Relaxed surfaces of HfN (P63/mmc)

Miller indices refer to the conventional cell with roughly a = 3.2 Å, c = 21.6 Å. A slab's termination, or an adsorbate's site, needn't be the most stable one. Unless it was free, the lattice is the bulk crystal's, which may come from another functional.

A (10-10) slab (32 Hf and 32 N atoms), relaxed in r2SCAN:
64
Lattice="3.1583 0 0 0 21.5206 0 0 0 26.8523" pbc="T T F"
Hf 1.579 13.397 7.732
Hf 1.579 18.884 7.732
N 0 11.944 8.333
N 0 20.337 8.333
N 0 14.736 8.38
N 0 17.545 8.38
Hf 1.579 16.14 9.228
Hf 1.579 10.836 9.391
Hf 1.579 21.445 9.391
Hf 1.579 5.38 9.566
N 0 1.212 10.207
N 0 4.004 10.191
N 0 6.756 10.191
N 0 9.548 10.207
Hf 0 13.45 10.285
Hf 0 18.83 10.285
Hf 1.579 2.655 11.046
Hf 1.579 8.105 11.046
N 1.579 12.008 11.139
N 1.579 14.786 11.142
N 1.579 17.494 11.142
N 1.579 20.273 11.139
Hf 0 16.14 12.042
Hf 0 0.014 12.098
Hf 0 5.38 12.089
Hf 0 10.747 12.098
N 1.579 1.283 12.93
N 1.579 9.477 12.93
N 1.579 4.007 12.965
N 1.579 6.753 12.965
Hf 1.579 13.429 13.005
Hf 1.579 18.852 13.005
Hf 0 2.669 13.848
Hf 0 8.092 13.848
N 0 12.044 13.923
N 0 14.768 13.887
N 0 17.513 13.887
N 0 20.237 13.923
Hf 1.579 5.38 14.811
Hf 1.579 10.774 14.755
Hf 1.579 16.14 14.764
Hf 1.579 21.507 14.755
N 0 1.248 15.713
N 0 4.026 15.71
N 0 6.734 15.71
N 0 9.512 15.713
Hf 0 13.415 15.806
Hf 0 18.866 15.806
Hf 1.579 2.69 16.568
Hf 1.579 8.07 16.568
N 1.579 11.973 16.646
N 1.579 20.308 16.646
N 1.579 14.765 16.661
N 1.579 17.516 16.661
Hf 0 16.14 17.286
Hf 0 0.076 17.461
Hf 0 10.685 17.461
Hf 0 5.38 17.624
N 1.579 1.184 18.519
N 1.579 3.975 18.472
N 1.579 6.785 18.472
N 1.579 9.577 18.519
Hf 0 2.637 19.12
Hf 0 8.124 19.12

A (10-11) slab (32 Hf and 32 N atoms), relaxed in r2SCAN with the first 28 atoms held:
64
Lattice="3.1583 0 0 1.5791 21.6937 0 0 0 27.0323" pbc="T T F"
Hf 3.158 20.659 11.278
Hf 3.158 7.098 11.392
Hf 1.579 17.887 11.845
N 3.158 11.014 11.89
Hf 1.579 4.303 11.956
N 3.158 13.751 12.238
N 3.158 0.11 12.342
Hf 1.579 9.64 12.634
N 3.158 16.433 12.579
N 3.158 2.846 12.69
N 3.158 19.17 12.927
N 3.158 5.529 13.031
Hf 1.579 14.977 13.313
Hf 1.579 1.392 13.424
N 3.158 8.266 13.379
Hf 3.158 12.182 13.877
Hf 1.579 20.314 13.991
Hf 1.579 6.753 14.106
N 1.579 10.669 14.603
Hf 3.158 17.543 14.558
Hf 3.158 3.958 14.669
N 1.579 13.406 14.951
N 3.158 21.459 15.056
Hf 3.158 9.295 15.348
N 1.579 16.089 15.292
N 1.579 2.501 15.403
N 1.579 18.825 15.64
N 1.579 5.184 15.744
N 3.158 19.704 7.791
Hf 1.579 20.812 8.518
Hf 3.158 12.801 8.67
N 1.579 11.283 9.094
Hf 3.158 18.221 9.244
Hf 3.159 4.63 9.477
N 1.579 14.053 9.499
N 1.579 0.376 9.617
N 1.579 16.823 9.781
N 1.58 3.172 9.926
Hf 3.158 10.049 9.998
N 1.579 19.543 10.19
N 1.579 5.901 10.311
Hf 3.158 15.341 10.501
Hf 3.158 1.726 10.61
N 1.579 8.668 10.67
Hf 1.579 12.531 11.204
Hf 3.158 14.643 16
Hf 3.158 1.038 16.101
N 1.579 7.939 16.12
Hf 1.579 11.804 16.675
Hf 3.158 6.405 16.782
Hf 3.158 19.931 16.782
Hf 1.579 17.118 17.213
N 3.158 10.271 17.354
Hf 1.579 3.591 17.465
N 3.158 13.054 17.692
N 1.579 21.056 17.818
Hf 1.579 8.884 18.008
N 3.158 2.119 18.148
N 3.158 15.822 18.084
N 3.158 4.888 18.49
Hf 1.579 14.343 18.512
Hf 1.579 0.712 18.615
N 3.158 7.647 18.91
Hf 1.579 6.124 19.314

A (20-21) slab (64 Hf and 64 N atoms), relaxed in r2SCAN with the first 52 atoms held:
128
Lattice="3.1583 0 0 1.5791 43.1279 0 0 0 27.8764" pbc="T T F"
Hf 1.579 13.007 11.617
Hf 3.158 2.21 11.845
Hf 3.158 31.869 11.902
Hf 1.579 18.4 11.96
Hf 3.158 7.603 12.188
N 1.579 22.339 12.21
Hf 3.158 37.238 12.244
N 3.158 11.543 12.438
N 1.579 25.092 12.385
N 3.158 14.296 12.613
N 1.579 27.791 12.557
Hf 3.158 42.608 12.585
N 1.579 30.544 12.732
N 3.158 16.995 12.784
Hf 1.579 4.849 12.926
N 3.158 19.748 12.959
Hf 1.579 34.484 12.982
Hf 3.158 23.687 13.21
Hf 1.579 10.218 13.267
Hf 1.579 39.877 13.325
N 3.158 0.689 13.575
Hf 1.579 15.588 13.608
Hf 3.158 29.081 13.552
N 3.158 3.442 13.75
N 3.158 33.02 13.803
N 3.158 6.141 13.922
Hf 1.579 20.957 13.95
N 3.158 35.773 13.978
N 3.158 8.894 14.097
N 3.158 38.472 14.149
Hf 3.158 12.833 14.347
Hf 1.579 26.326 14.291
N 3.158 41.225 14.324
Hf 1.579 2.037 14.574
Hf 1.579 31.695 14.632
Hf 3.158 18.226 14.69
Hf 1.579 7.43 14.917
N 3.158 22.166 14.94
Hf 1.579 37.065 14.973
N 3.158 24.919 15.115
N 1.579 11.369 15.168
N 1.579 14.122 15.342
N 3.158 27.618 15.287
Hf 1.579 42.434 15.314
N 1.579 16.821 15.514
N 3.158 30.371 15.461
Hf 3.158 4.675 15.656
N 1.579 19.574 15.689
Hf 3.158 34.31 15.712
Hf 1.579 23.514 15.939
Hf 3.158 10.045 15.997
Hf 3.158 39.703 16.055
Hf 1.579 34.784 7.741
N 3.158 19.96 7.811
Hf 1.579 40.263 8.092
N 3.158 33.292 8.245
Hf 1.579 21.11 8.47
N 3.158 36.077 8.476
N 3.158 38.885 8.652
N 3.158 41.68 8.789
Hf 3.158 13.119 9.091
Hf 1.579 26.661 9.071
Hf 1.579 32.112 9.224
Hf 3.158 18.573 9.352
Hf 1.579 37.427 9.417
N 3.158 22.438 9.476
N 1.579 11.63 9.617
N 3.158 25.24 9.613
N 1.579 14.423 9.841
N 3.158 27.99 9.798
Hf 1.579 42.733 9.908
N 1.579 17.209 9.967
N 3.158 30.774 9.969
N 1.579 19.954 10.221
Hf 3.158 34.668 10.287
Hf 3.158 5.007 10.444
Hf 1.579 23.845 10.379
Hf 3.158 10.456 10.609
Hf 3.158 40.045 10.629
Hf 1.579 29.282 10.74
N 1.579 0.816 10.834
Hf 3.158 15.772 10.775
N 1.579 3.596 11.006
N 1.579 33.178 11.045
N 1.579 6.338 11.18
Hf 3.158 21.162 11.239
N 1.579 35.959 11.232
N 1.579 9.122 11.367
N 1.579 38.645 11.403
Hf 3.158 26.486 11.585
N 1.579 41.428 11.565
Hf 1.579 28.901 16.242
N 1.579 0.486 16.333
Hf 3.158 15.422 16.312
N 1.579 3.268 16.497
N 1.579 32.792 16.532
N 1.579 5.955 16.668
N 1.579 35.575 16.72
Hf 3.158 20.751 16.76
N 1.579 8.734 16.854
N 1.579 38.317 16.894
Hf 3.158 26.141 17.113
N 1.579 41.097 17.064
Hf 1.579 12.629 17.166
Hf 3.158 1.868 17.27
Hf 3.158 31.46 17.287
Hf 1.579 17.971 17.366
Hf 3.158 36.906 17.455
Hf 3.158 7.246 17.613
N 1.579 21.944 17.731
N 3.158 11.145 17.94
N 1.579 24.717 17.9
N 1.579 27.504 18.048
Hf 3.158 42.309 17.991
N 3.158 13.944 18.1
N 3.158 16.73 18.316
N 1.579 30.288 18.275
Hf 1.579 4.487 18.483
Hf 3.158 23.337 18.452
Hf 1.579 9.804 18.675
Hf 1.579 15.282 18.837
Hf 3.158 28.795 18.786
N 3.158 0.233 19.11
N 3.158 3.029 19.247
N 3.158 5.836 19.425
N 3.158 8.622 19.653
Hf 1.579 1.65 19.807
Hf 1.579 7.129 20.158

A (10-12) slab (32 Hf and 32 N atoms), relaxed in r2SCAN:
64
Lattice="3.1583 0 0 0 22.2049 0 0 0 25.6034" pbc="T T F"
Hf 0 5.084 7.743
Hf 0 13.382 7.934
N 0 20.38 7.866
N 1.579 3.58 8
N 1.579 11.835 8.167
Hf 1.579 21.463 8.631
Hf 0 2.176 8.703
N 1.579 6.282 8.706
Hf 0 10.49 8.913
N 1.579 14.544 8.889
Hf 0 18.788 9.145
N 1.579 9.024 9.376
N 1.579 17.291 9.505
Hf 0 7.417 9.842
N 0 0.334 10.036
Hf 0 15.74 10.002
Hf 1.579 4.502 10.21
N 1.579 19.927 10.262
Hf 1.579 12.809 10.413
N 0 2.969 10.747
N 0 11.192 10.893
Hf 1.579 1.448 11.274
N 0 5.62 11.385
Hf 0 20.907 11.444
Hf 1.579 9.723 11.508
N 0 13.905 11.57
Hf 1.579 18.058 11.7
N 0 8.291 12.011
N 0 16.531 12.155
Hf 1.579 6.725 12.569
N 1.579 21.857 12.676
Hf 1.579 15.025 12.751
Hf 0 3.811 12.853
N 0 19.183 12.928
Hf 0 12.11 13.034
N 1.579 2.305 13.448
N 1.579 10.545 13.592
Hf 0 0.777 13.903
N 1.579 4.93 14.034
Hf 0 9.113 14.095
N 1.579 13.215 14.219
Hf 1.579 20.134 14.159
Hf 0 17.388 14.329
N 1.579 7.644 14.71
N 1.579 15.867 14.856
Hf 0 6.027 15.19
N 0 21.114 15.342
Hf 0 14.333 15.394
Hf 1.579 3.096 15.601
N 1.579 18.502 15.568
Hf 1.579 11.419 15.762
N 0 1.545 16.098
N 0 9.812 16.228
Hf 1.579 0.048 16.458
N 0 4.291 16.714
Hf 1.579 8.346 16.691
N 0 12.554 16.897
Hf 1.579 16.659 16.9
Hf 0 19.578 16.972
N 0 7 17.436
N 0 15.256 17.603
Hf 1.579 5.454 17.669
N 1.579 20.661 17.738
Hf 1.579 13.752 17.86
